Relaxed structures from a DFT study of Ti on Ir's site at the 1/2⟨110⟩ edge dislocation in Ir (Fm-3m)

They can include metastable forms and reference structures, such as a clean host or a free molecule. Learned potentials proposed many of the starting structures, and made any amorphous part.

The defect in the dipole's cell (Ir743Ti), relaxed in PBEsol with the first 502 atoms held:
744
Lattice="42.242 0 0 0.0701 26.5451 2.3458 0 0 9.383" pbc="T T T"
Ir 19.674 1.133 0.743
Ir 2.668 1.22 0.73
Ir 16.853 1.278 0.72
Ir 5.489 1.352 0.706
Ir 8.315 1.439 0.677
Ir 11.181 1.449 0.669
Ir 14.026 1.4 0.69
Ir 28.224 7.383 0.734
Ir 25.526 7.457 0.736
Ir 22.84 7.565 0.741
Ir 41.702 7.654 0.747
Ir 30.897 0.72 0.81
Ir 33.708 0.748 0.805
Ir 28.086 0.762 0.802
Ir 36.507 0.834 0.788
Ir 25.286 0.861 0.784
Ir 22.484 0.992 0.763
Ir 39.303 0.955 0.769
Ir 42.103 1.085 0.75
Ir 20.177 7.7 0.76
Ir 2.107 7.796 0.775
Ir 17.555 7.863 0.803
Ir 4.707 7.96 0.83
Ir 7.276 8.044 0.896
Ir 9.841 8.022 0.949
Ir 12.414 8.031 0.931
Ir 14.977 8.009 0.867
Ir 6.8 3.602 1.431
Ir 9.733 3.622 1.377
Ir 12.665 3.618 1.392
Ir 26.747 3.003 1.547
Ir 23.969 3.109 1.533
Ir 37.836 3.08 1.538
Ir 21.181 3.238 1.515
Ir 40.616 3.198 1.523
Ir 1.162 3.329 1.503
Ir 18.383 3.382 1.49
Ir 3.962 3.468 1.474
Ir 15.565 3.534 1.456
Ir 24.257 9.728 1.515
Ir 21.604 9.854 1.529
Ir 21.813 16.566 1.547
Ir 29.52 2.937 1.554
Ir 32.292 2.931 1.555
Ir 35.063 2.984 1.55
Ir 18.97 10.005 1.554
Ir 3.313 10.1 1.57
Ir 5.931 10.223 1.606
Ir 13.737 10.248 1.623
Ir 16.351 10.158 1.589
Ir 8.541 10.271 1.633
Ir 11.137 10.272 1.638
Ir 19.172 16.71 1.567
Ir 16.514 16.827 1.579
Ir 5.818 16.881 1.584
Ir 8.494 16.936 1.588
Ir 11.169 16.945 1.59
Ir 13.844 16.908 1.586
Ir 8.284 5.759 2.011
Ir 11.192 5.761 1.983
Ir 14.15 5.728 2.069
Ir 17.116 5.632 2.23
Ir 5.264 5.703 2.182
Ir 30.916 5.138 2.314
Ir 25.435 5.249 2.306
Ir 28.178 5.171 2.312
Ir 33.652 5.159 2.313
Ir 36.393 5.227 2.308
Ir 39.138 5.327 2.3
Ir 22.684 5.359 2.296
Ir 41.892 5.447 2.288
Ir 19.923 5.49 2.277
Ir 2.424 5.579 2.26
Ir 22.99 12.017 2.301
Ir 20.355 12.164 2.323
Ir 23.235 18.714 2.306
Ir 20.597 18.867 2.339
Ir 21.048 25.434 2.341
Ir 40.864 25.39 2.347
Ir 1.424 25.523 2.329
Ir 4.221 25.648 2.309
Ir 18.241 25.573 2.321
Ir 7.017 25.749 2.291
Ir 15.44 25.696 2.301
Ir 9.823 25.798 2.282
Ir 12.638 25.779 2.285
Ir 17.726 12.317 2.352
Ir 4.569 12.395 2.368
Ir 15.094 12.433 2.383
Ir 7.204 12.476 2.398
Ir 9.835 12.503 2.415
Ir 12.462 12.49 2.409
Ir 17.926 18.993 2.353
Ir 4.428 19.056 2.357
Ir 7.128 19.131 2.358
Ir 15.235 19.091 2.356
Ir 9.832 19.166 2.358
Ir 12.534 19.152 2.358
Ir 26.69 25.154 2.39
Ir 23.864 25.29 2.364
Ir 6.901 1.404 3.036
Ir 12.611 1.437 3.022
Ir 9.741 1.451 3.015
Ir 26.686 0.806 3.139
Ir 35.109 0.785 3.143
Ir 23.885 0.924 3.119
Ir 37.904 0.892 3.124
Ir 40.702 1.019 3.105
Ir 21.08 1.062 3.099
Ir 1.263 1.153 3.086
Ir 18.266 1.205 3.077
Ir 4.078 1.289 3.065
Ir 15.44 1.345 3.052
Ir 26.874 7.415 3.08
Ir 24.181 7.507 3.083
Ir 21.505 7.63 3.094
Ir 0.788 7.722 3.104
Ir 18.86 7.777 3.123
Ir 3.413 7.877 3.145
Ir 21.742 14.33 3.109
Ir 19.109 14.479 3.132
Ir 16.465 14.604 3.149
Ir 19.435 21.139 3.143
Ir 2.979 21.211 3.135
Ir 5.723 21.307 3.128
Ir 13.938 21.339 3.125
Ir 16.682 21.254 3.132
Ir 8.463 21.368 3.123
Ir 11.2 21.38 3.123
Ir 29.49 0.733 3.153
Ir 32.305 0.725 3.155
Ir 16.264 7.949 3.179
Ir 5.994 8.019 3.209
Ir 13.695 8.034 3.247
Ir 5.849 14.661 3.157
Ir 8.505 14.715 3.168
Ir 11.159 14.723 3.171
Ir 13.813 14.687 3.163
Ir 25.017 20.865 3.222
Ir 22.2 21.005 3.166
Ir 8.557 8.041 3.273
Ir 11.129 8.018 3.297
Ir 8.262 3.624 3.741
Ir 11.193 3.619 3.722
Ir 19.783 3.308 3.849
Ir 2.56 3.398 3.836
Ir 5.374 3.54 3.803
Ir 16.979 3.456 3.82
Ir 14.134 3.597 3.773
Ir 30.906 2.926 3.9
Ir 28.134 2.964 3.897
Ir 33.677 2.951 3.899
Ir 36.449 3.028 3.89
Ir 25.36 3.052 3.886
Ir 39.225 3.137 3.877
Ir 22.576 3.172 3.871
Ir 42.009 3.262 3.859
Ir 25.59 9.676 3.856
Ir 22.928 9.787 3.867
Ir 20.285 9.927 3.886
Ir 2.001 10.024 3.9
Ir 17.659 10.085 3.916
Ir 4.623 10.17 3.934
Ir 23.126 16.487 3.878
Ir 20.495 16.641 3.904
Ir 4.482 16.838 3.927
Ir 17.845 16.773 3.92
Ir 7.156 16.914 3.933
Ir 9.832 16.946 3.935
Ir 12.507 16.933 3.934
Ir 15.18 16.873 3.929
Ir 1.507 23.342 3.911
Ir 20.944 23.258 3.926
Ir 18.154 23.39 3.906
Ir 4.286 23.459 3.897
Ir 7.058 23.548 3.886
Ir 15.374 23.501 3.892
Ir 9.83 23.593 3.882
Ir 12.601 23.575 3.884
Ir 15.043 10.213 3.953
Ir 7.238 10.257 3.968
Ir 9.84 10.274 3.984
Ir 12.435 10.265 3.979
Ir 23.743 23.113 3.952
Ir 9.744 5.763 4.33
Ir 6.777 5.737 4.43
Ir 12.648 5.752 4.35
Ir 15.676 5.691 4.517
Ir 24.061 5.301 4.647
Ir 37.765 5.274 4.65
Ir 21.305 5.423 4.634
Ir 40.514 5.385 4.641
Ir 1.031 5.513 4.623
Ir 3.833 5.646 4.58
Ir 18.526 5.561 4.604
Ir 24.311 11.953 4.638
Ir 5.619 25.703 4.646
Ir 14.04 25.745 4.637
Ir 8.418 25.781 4.63
Ir 11.232 25.798 4.628
Ir 29.547 5.148 4.66
Ir 32.284 5.142 4.66
Ir 26.807 5.205 4.655
Ir 35.022 5.188 4.657
Ir 21.671 12.089 4.657
Ir 19.04 12.241 4.683
Ir 3.253 12.332 4.699
Ir 5.886 12.443 4.729
Ir 16.41 12.382 4.713
Ir 13.778 12.468 4.744
Ir 21.922 18.794 4.672
Ir 19.265 18.933 4.693
Ir 16.582 19.046 4.701
Ir 5.777 19.098 4.703
Ir 13.885 19.127 4.703
Ir 8.48 19.154 4.704
Ir 11.183 19.165 4.704
Ir 25.277 25.217 4.721
Ir 22.454 25.363 4.698
Ir 19.644 25.504 4.677
Ir 42.266 25.457 4.684
Ir 2.823 25.587 4.665
Ir 16.84 25.638 4.656
Ir 8.52 12.495 4.755
Ir 11.148 12.501 4.761
Ir 28.104 25.104 4.752
Ir 19.675 1.132 5.434
Ir 42.103 1.085 5.442
Ir 2.668 1.22 5.422
Ir 16.853 1.279 5.411
Ir 5.489 1.353 5.398
Ir 8.315 1.439 5.369
Ir 11.181 1.449 5.36
Ir 14.027 1.4 5.381
Ir 28.224 7.383 5.425
Ir 25.526 7.457 5.427
Ir 22.84 7.565 5.433
Ir 41.702 7.653 5.439
Ir 23.057 14.252 5.441
Ir 30.897 0.719 5.501
Ir 33.708 0.748 5.496
Ir 28.086 0.762 5.494
Ir 36.507 0.834 5.479
Ir 25.286 0.861 5.475
Ir 22.484 0.992 5.455
Ir 39.303 0.955 5.46
Ir 20.177 7.7 5.451
Ir 2.107 7.796 5.467
Ir 17.555 7.863 5.494
Ir 4.706 7.96 5.521
Ir 20.427 14.406 5.467
Ir 17.789 14.546 5.487
Ir 4.521 14.617 5.497
Ir 7.177 14.694 5.509
Ir 9.832 14.725 5.517
Ir 12.485 14.711 5.514
Ir 15.139 14.652 5.502
Ir 23.603 20.935 5.532
Ir 20.814 21.075 5.497
Ir 18.057 21.2 5.483
Ir 4.352 21.263 5.477
Ir 7.094 21.343 5.471
Ir 15.309 21.3 5.474
Ir 9.832 21.38 5.468
Ir 12.568 21.366 5.469
Ir 7.276 8.044 5.588
Ir 9.841 8.022 5.641
Ir 12.414 8.031 5.622
Ir 14.977 8.009 5.559
Ir 15.564 3.534 6.148
Ir 6.8 3.602 6.122
Ir 9.733 3.622 6.068
Ir 12.665 3.618 6.084
Ir 29.52 2.937 6.245
Ir 32.292 2.931 6.246
Ir 26.747 3.003 6.238
Ir 35.063 2.984 6.241
Ir 23.969 3.109 6.225
Ir 37.836 3.08 6.229
Ir 21.181 3.238 6.207
Ir 40.616 3.198 6.214
Ir 1.162 3.329 6.194
Ir 18.384 3.381 6.181
Ir 3.962 3.468 6.166
Ir 24.257 9.728 6.206
Ir 21.604 9.854 6.221
Ir 18.97 10.005 6.245
Ir 21.813 16.566 6.238
Ir 2.897 23.403 6.249
Ir 16.763 23.449 6.244
Ir 5.673 23.508 6.236
Ir 13.988 23.544 6.232
Ir 8.444 23.577 6.229
Ir 11.215 23.592 6.228
Ir 3.313 10.1 6.262
Ir 5.931 10.223 6.298
Ir 13.737 10.248 6.314
Ir 16.351 10.158 6.28
Ir 8.541 10.271 6.324
Ir 11.137 10.272 6.33
Ir 19.172 16.71 6.259
Ir 16.514 16.827 6.271
Ir 5.818 16.881 6.276
Ir 8.494 16.936 6.28
Ir 11.169 16.945 6.281
Ir 13.844 16.908 6.277
Ir 25.15 23.037 6.315
Ir 22.343 23.187 6.283
Ir 19.548 23.326 6.261
Ir 8.284 5.759 6.702
Ir 11.192 5.761 6.675
Ir 14.15 5.728 6.76
Ir 17.116 5.632 6.922
Ir 5.264 5.703 6.873
Ir 30.916 5.138 7.006
Ir 25.435 5.249 6.998
Ir 28.178 5.17 7.004
Ir 33.652 5.159 7.005
Ir 36.393 5.227 7
Ir 39.138 5.327 6.992
Ir 22.684 5.359 6.987
Ir 41.892 5.447 6.98
Ir 19.923 5.49 6.968
Ir 2.424 5.579 6.952
Ir 22.99 12.017 6.993
Ir 20.355 12.164 7.015
Ir 17.726 12.317 7.043
Ir 23.235 18.714 6.997
Ir 20.597 18.867 7.031
Ir 17.926 18.993 7.044
Ir 4.428 19.056 7.048
Ir 7.128 19.131 7.049
Ir 15.235 19.091 7.048
Ir 9.832 19.166 7.05
Ir 12.534 19.152 7.049
Ir 21.048 25.434 7.033
Ir 40.864 25.39 7.039
Ir 1.424 25.523 7.02
Ir 4.221 25.648 7.001
Ir 18.241 25.573 7.013
Ir 7.017 25.749 6.983
Ir 15.441 25.696 6.992
Ir 9.823 25.798 6.973
Ir 12.638 25.779 6.977
Ir 4.569 12.395 7.059
Ir 15.094 12.433 7.075
Ir 7.204 12.476 7.089
Ir 9.835 12.503 7.106
Ir 12.462 12.49 7.101
Ir 26.691 25.154 7.082
Ir 23.864 25.29 7.055
Ir 15.44 1.345 7.743
Ir 6.901 1.405 7.728
Ir 12.611 1.437 7.714
Ir 9.741 1.451 7.706
Ir 29.49 0.733 7.845
Ir 32.305 0.726 7.846
Ir 26.686 0.806 7.831
Ir 35.109 0.785 7.834
Ir 23.885 0.924 7.811
Ir 37.904 0.892 7.816
Ir 40.702 1.019 7.797
Ir 21.08 1.062 7.791
Ir 1.264 1.153 7.778
Ir 18.266 1.205 7.769
Ir 4.078 1.289 7.756
Ir 26.874 7.415 7.772
Ir 24.181 7.507 7.775
Ir 21.505 7.63 7.786
Ir 0.788 7.722 7.796
Ir 18.86 7.777 7.815
Ir 3.413 7.877 7.837
Ir 21.742 14.33 7.801
Ir 19.109 14.479 7.824
Ir 16.465 14.604 7.841
Ir 5.849 14.661 7.849
Ir 19.435 21.139 7.835
Ir 2.979 21.211 7.827
Ir 5.723 21.307 7.819
Ir 13.938 21.339 7.817
Ir 16.682 21.254 7.824
Ir 8.463 21.368 7.815
Ir 11.2 21.38 7.814
Ir 16.264 7.949 7.87
Ir 5.994 8.019 7.9
Ir 13.695 8.034 7.938
Ir 8.505 14.715 7.86
Ir 11.159 14.723 7.863
Ir 13.813 14.687 7.855
Ir 25.017 20.865 7.913
Ir 22.2 21.005 7.857
Ir 8.558 8.041 7.964
Ir 11.129 8.018 7.988
Ir 8.262 3.625 8.433
Ir 11.194 3.619 8.413
Ir 19.783 3.308 8.541
Ir 2.56 3.398 8.527
Ir 5.374 3.54 8.494
Ir 16.979 3.456 8.511
Ir 14.134 3.597 8.465
Ir 25.59 9.676 8.547
Ir 30.906 2.926 8.592
Ir 28.134 2.964 8.589
Ir 33.677 2.951 8.591
Ir 36.449 3.028 8.582
Ir 25.359 3.052 8.578
Ir 39.225 3.137 8.568
Ir 22.576 3.172 8.562
Ir 42.009 3.262 8.551
Ir 22.928 9.787 8.558
Ir 20.285 9.927 8.577
Ir 2.001 10.024 8.591
Ir 17.659 10.085 8.608
Ir 4.623 10.17 8.625
Ir 15.043 10.213 8.644
Ir 23.126 16.487 8.569
Ir 20.495 16.641 8.596
Ir 4.482 16.838 8.619
Ir 17.845 16.773 8.612
Ir 7.156 16.914 8.624
Ir 9.832 16.946 8.627
Ir 12.507 16.933 8.625
Ir 15.18 16.873 8.62
Ir 23.743 23.113 8.644
Ir 1.507 23.342 8.603
Ir 20.944 23.258 8.617
Ir 18.154 23.39 8.598
Ir 4.286 23.459 8.588
Ir 7.058 23.548 8.577
Ir 15.374 23.501 8.583
Ir 9.83 23.593 8.574
Ir 12.601 23.575 8.575
Ir 7.238 10.257 8.659
Ir 9.84 10.274 8.675
Ir 12.435 10.265 8.671
Ir 9.744 5.764 9.022
Ir 12.648 5.752 9.041
Ir 6.776 5.737 9.122
Ir 15.676 5.691 9.209
Ir 26.807 5.205 9.347
Ir 35.022 5.188 9.348
Ir 24.061 5.301 9.339
Ir 37.765 5.274 9.342
Ir 21.305 5.423 9.326
Ir 40.515 5.385 9.332
Ir 1.031 5.513 9.315
Ir 3.833 5.646 9.271
Ir 18.526 5.561 9.295
Ir 24.311 11.953 9.33
Ir 21.671 12.089 9.349
Ir 16.84 25.638 9.348
Ir 5.619 25.703 9.337
Ir 14.04 25.745 9.329
Ir 8.418 25.781 9.322
Ir 11.232 25.798 9.319
Ir 29.547 5.148 9.351
Ir 32.284 5.142 9.352
Ir 19.04 12.241 9.374
Ir 3.253 12.332 9.39
Ir 5.886 12.443 9.421
Ir 16.41 12.382 9.404
Ir 8.52 12.495 9.446
Ir 13.777 12.468 9.436
Ir 21.922 18.794 9.363
Ir 19.265 18.933 9.385
Ir 16.582 19.046 9.392
Ir 5.777 19.098 9.395
Ir 13.885 19.127 9.395
Ir 8.48 19.154 9.395
Ir 11.183 19.165 9.395
Ir 28.104 25.105 9.444
Ir 25.277 25.217 9.413
Ir 22.454 25.363 9.389
Ir 19.644 25.504 9.369
Ir 42.266 25.457 9.375
Ir 2.823 25.587 9.356
Ir 11.148 12.501 9.452
Ir 23.057 14.252 10.132
Ir 20.427 14.406 10.159
Ir 17.789 14.546 10.179
Ir 4.521 14.617 10.188
Ir 7.177 14.694 10.201
Ir 9.832 14.725 10.209
Ir 12.485 14.711 10.206
Ir 15.139 14.652 10.194
Ir 23.603 20.935 10.224
Ir 20.814 21.075 10.189
Ir 18.057 21.2 10.175
Ir 4.352 21.263 10.168
Ir 7.094 21.343 10.162
Ir 15.309 21.3 10.166
Ir 9.832 21.38 10.16
Ir 12.568 21.366 10.161
Ir 2.897 23.403 10.941
Ir 16.763 23.449 10.936
Ir 5.673 23.508 10.928
Ir 13.988 23.544 10.924
Ir 8.444 23.577 10.92
Ir 11.215 23.592 10.92
Ir 25.15 23.037 11.006
Ir 22.343 23.187 10.975
Ir 19.548 23.326 10.952
Ir 30.926 7.353 0.733
Ir 33.63 7.373 0.733
Ir 36.331 7.435 0.734
Ir 39.026 7.531 0.736
Ir 26.925 9.634 1.507
Ir 29.598 9.582 1.503
Ir 32.274 9.574 1.503
Ir 34.949 9.622 1.505
Ir 37.621 9.696 1.512
Ir 40.283 9.813 1.522
Ir 0.686 9.95 1.541
Ir 32.27 16.245 1.45
Ir 27.057 16.293 1.477
Ir 29.648 16.252 1.453
Ti 34.852 16.298 1.465
Ir 24.44 16.408 1.514
Ir 37.45 16.369 1.507
Ir 40.106 16.521 1.542
Ir 0.487 16.663 1.563
Ir 3.145 16.787 1.577
Ir 30.956 18.503 2.137
Ir 25.824 18.547 2.247
Ir 28.389 18.487 2.18
Ir 33.522 18.461 2.186
Ir 36.092 18.513 2.229
Ir 28.289 11.824 2.271
Ir 30.945 11.798 2.264
Ir 33.599 11.816 2.269
Ir 25.636 11.898 2.284
Ir 36.251 11.878 2.282
Ir 38.901 11.981 2.295
Ir 41.544 12.115 2.314
Ir 1.937 12.26 2.338
Ir 38.683 18.665 2.3
Ir 41.315 18.824 2.338
Ir 1.739 18.95 2.352
Ir 29.523 25.077 2.418
Ir 32.394 25.072 2.421
Ir 35.229 25.132 2.396
Ir 38.051 25.253 2.368
Ir 29.638 14.029 3.021
Ir 32.269 14.026 3.02
Ir 27.005 14.073 3.047
Ir 34.895 14.066 3.037
Ir 29.575 7.362 3.079
Ir 32.278 7.356 3.079
Ir 34.981 7.399 3.078
Ir 37.68 7.479 3.08
Ir 40.367 7.59 3.086
Ir 37.524 14.149 3.07
Ir 24.372 14.179 3.079
Ir 40.159 14.286 3.099
Ir 0.554 14.428 3.124
Ir 3.196 14.561 3.143
Ir 0.226 21.095 3.147
Ir 36.881 20.85 3.246
Ir 39.697 20.963 3.172
Ir 28.018 20.782 3.396
Ir 33.882 20.769 3.408
Ir 30.954 20.758 3.454
Ir 28.261 9.602 3.85
Ir 30.936 9.574 3.847
Ir 33.61 9.589 3.848
Ir 30.958 16.25 3.796
Ir 25.744 16.341 3.842
Ir 28.355 16.266 3.811
Ir 33.561 16.259 3.786
Ir 36.158 16.315 3.823
Ir 36.287 9.65 3.853
Ir 38.953 9.752 3.861
Ir 41.607 9.879 3.876
Ir 38.779 16.446 3.872
Ir 41.415 16.594 3.902
Ir 1.819 16.728 3.917
Ir 40.962 23.213 3.93
Ir 35.335 22.941 3.999
Ir 26.57 22.961 3.988
Ir 38.16 23.073 3.958
Ir 29.487 22.9 4.053
Ir 32.416 22.897 4.055
Ir 29.673 18.494 4.496
Ir 32.245 18.493 4.496
Ir 34.814 18.476 4.544
Ir 29.616 11.804 4.612
Ir 32.272 11.801 4.611
Ir 34.925 11.82 4.633
Ir 26.962 11.855 4.623
Ir 37.577 11.923 4.633
Ir 40.226 12.044 4.649
Ir 27.109 18.5 4.558
Ir 24.535 18.626 4.624
Ir 37.385 18.589 4.614
Ir 0.62 12.187 4.671
Ir 39.991 18.748 4.665
Ir 0.403 18.889 4.692
Ir 3.082 19.007 4.701
Ir 36.641 25.188 4.726
Ir 39.458 25.321 4.703
Ir 30.958 25.069 4.769
Ir 33.816 25.09 4.756
Ir 30.927 7.353 5.424
Ir 33.63 7.372 5.425
Ir 36.332 7.434 5.425
Ir 39.025 7.532 5.427
Ir 28.321 14.044 5.378
Ir 30.952 14.02 5.364
Ir 33.58 14.033 5.377
Ir 25.688 14.118 5.409
Ir 36.211 14.096 5.404
Ir 38.844 14.21 5.431
Ir 41.479 14.357 5.459
Ir 1.874 14.497 5.48
Ir 38.299 20.896 5.543
Ir 41.089 21.029 5.502
Ir 1.604 21.155 5.486
Ir 26.486 20.816 5.644
Ir 35.388 20.79 5.669
Ir 29.502 20.763 5.791
Ir 32.4 20.759 5.787
Ir 32.24 16.249 6.142
Ir 29.653 16.253 6.145
Ir 26.925 9.634 6.198
Ir 29.598 9.582 6.193
Ir 32.273 9.576 6.193
Ir 34.949 9.617 6.196
Ir 37.621 9.698 6.202
Ir 40.283 9.813 6.213
Ir 0.685 9.95 6.232
Ir 27.05 16.293 6.169
Ir 34.857 16.274 6.163
Ir 24.435 16.409 6.206
Ir 37.487 16.373 6.198
Ir 40.102 16.521 6.233
Ir 0.495 16.664 6.255
Ir 3.15 16.787 6.269
Ir 36.755 23.002 6.322
Ir 39.566 23.145 6.29
Ir 0.115 23.279 6.266
Ir 28.012 22.911 6.367
Ir 30.951 22.901 6.406
Ir 33.886 22.899 6.378
Ir 30.961 18.503 6.832
Ir 25.824 18.548 6.938
Ir 28.391 18.485 6.872
Ir 33.533 18.472 6.863
Ir 36.098 18.509 6.927
Ir 28.289 11.824 6.963
Ir 30.943 11.796 6.955
Ir 33.596 11.812 6.968
Ir 25.635 11.898 6.976
Ir 36.254 11.875 6.978
Ir 38.905 11.979 6.985
Ir 41.545 12.114 7.005
Ir 1.937 12.261 7.03
Ir 38.681 18.67 6.993
Ir 41.314 18.821 7.029
Ir 1.74 18.95 7.044
Ir 29.523 25.077 7.109
Ir 32.395 25.072 7.111
Ir 35.229 25.131 7.087
Ir 38.051 25.253 7.06
Ir 29.638 14.027 7.717
Ir 32.265 14.019 7.716
Ir 27.004 14.073 7.738
Ir 34.896 14.06 7.737
Ir 29.576 7.365 7.771
Ir 32.277 7.356 7.77
Ir 34.981 7.4 7.768
Ir 37.681 7.48 7.772
Ir 40.365 7.593 7.778
Ir 37.53 14.142 7.766
Ir 24.372 14.179 7.771
Ir 40.16 14.283 7.794
Ir 0.555 14.428 7.816
Ir 3.197 14.561 7.834
Ir 0.225 21.094 7.838
Ir 36.872 20.827 7.93
Ir 39.701 20.962 7.864
Ir 28.018 20.783 8.088
Ir 30.958 20.757 8.148
Ir 33.848 20.775 8.098
Ir 28.26 9.602 8.541
Ir 30.936 9.575 8.539
Ir 33.612 9.587 8.54
Ir 36.285 9.649 8.545
Ir 30.96 16.246 8.487
Ir 25.744 16.341 8.532
Ir 28.355 16.265 8.497
Ir 33.558 16.253 8.507
Ir 36.159 16.309 8.542
Ir 38.953 9.755 8.554
Ir 41.608 9.879 8.567
Ir 38.78 16.441 8.562
Ir 41.415 16.594 8.588
Ir 1.819 16.728 8.608
Ir 40.962 23.213 8.623
Ir 29.489 22.9 8.744
Ir 32.408 22.908 8.746
Ir 35.333 22.933 8.688
Ir 26.569 22.961 8.68
Ir 38.163 23.073 8.65
Ir 27.111 18.5 9.248
Ir 29.676 18.487 9.193
Ir 32.258 18.491 9.188
Ir 34.824 18.471 9.25
Ir 29.614 11.803 9.304
Ir 32.263 11.782 9.3
Ir 34.924 11.842 9.315
Ir 26.961 11.854 9.314
Ir 37.585 11.907 9.323
Ir 40.227 12.045 9.342
Ir 24.536 18.626 9.316
Ir 37.384 18.58 9.313
Ir 0.621 12.186 9.362
Ir 39.992 18.746 9.361
Ir 0.403 18.889 9.384
Ir 3.082 19.007 9.393
Ir 33.816 25.092 9.448
Ir 36.64 25.187 9.417
Ir 39.459 25.322 9.395
Ir 30.957 25.071 9.462
Ir 28.321 14.041 10.069
Ir 30.952 14.017 10.056
Ir 33.587 14.05 10.074
Ir 25.688 14.119 10.101
Ir 36.208 14.102 10.099
Ir 38.844 14.211 10.124
Ir 41.479 14.355 10.15
Ir 1.874 14.498 10.172
Ir 38.29 20.892 10.235
Ir 41.088 21.029 10.194
Ir 1.603 21.155 10.178
Ir 26.485 20.815 10.334
Ir 35.376 20.788 10.363
Ir 29.504 20.762 10.479
Ir 32.4 20.754 10.485
Ir 36.753 23.003 11.009
Ir 39.564 23.144 10.98
Ir 0.115 23.279 10.957
Ir 28.012 22.91 11.058
Ir 30.955 22.9 11.1
Ir 33.886 22.901 11.067
